Relaxed structures from a DFT study of the gas-phase oxidative addition Rh(acac)(CO) + HCl → RhH(acac)Cl(CO); acac: acetylacetonate

They can include metastable forms and fragments. Learned potentials proposed many of the starting structures.

A free molecule (6 C, 1 Cl, 8 H, 3 O and 1 Rh atoms, singlet), relaxed in ωB97X-D3(BJ):
19
pbc="F F F"
Rh 1.809 -0.268 1.003
C -0.091 -1.025 -2.769
H -1.093 -0.823 -3.169
H 0.121 -2.103 -2.827
H 0.664 -0.512 -3.383
C 0.06 -0.575 -1.338
O 1.206 -0.806 -0.833
C -1.025 0.031 -0.679
H -1.944 0.167 -1.249
C -1.037 0.428 0.666
C -2.298 0.999 1.265
H -2.088 2.01 1.647
H -3.122 1.045 0.541
H -2.599 0.381 2.124
O -0.059 0.349 1.484
C 2.477 0.196 2.695
O 2.906 0.498 3.699
Cl 3.877 -1.098 0.516
H 2.233 1.104 0.608

The reactants' complex (6 C, 1 Cl, 8 H, 3 O and 1 Rh atoms, singlet), relaxed in ωB97X-D3(BJ):
19
pbc="F F F"
Rh -1.375 -0.351 1.531
C 1.924 2.155 0.446
H 2.577 2.2 -0.434
H 2.531 1.979 1.347
H 1.419 3.125 0.577
C 0.878 1.069 0.338
O 0.116 0.979 1.347
C 0.836 0.275 -0.831
H 1.574 0.496 -1.601
C -0.064 -0.764 -1.09
C 0.02 -1.519 -2.395
H -0.94 -1.427 -2.926
H 0.828 -1.153 -3.041
H 0.179 -2.588 -2.183
O -0.991 -1.156 -0.301
C -1.775 0.327 3.192
O -2.019 0.755 4.226
Cl -3.074 -2.033 1.486
H -2.646 -2.371 0.311
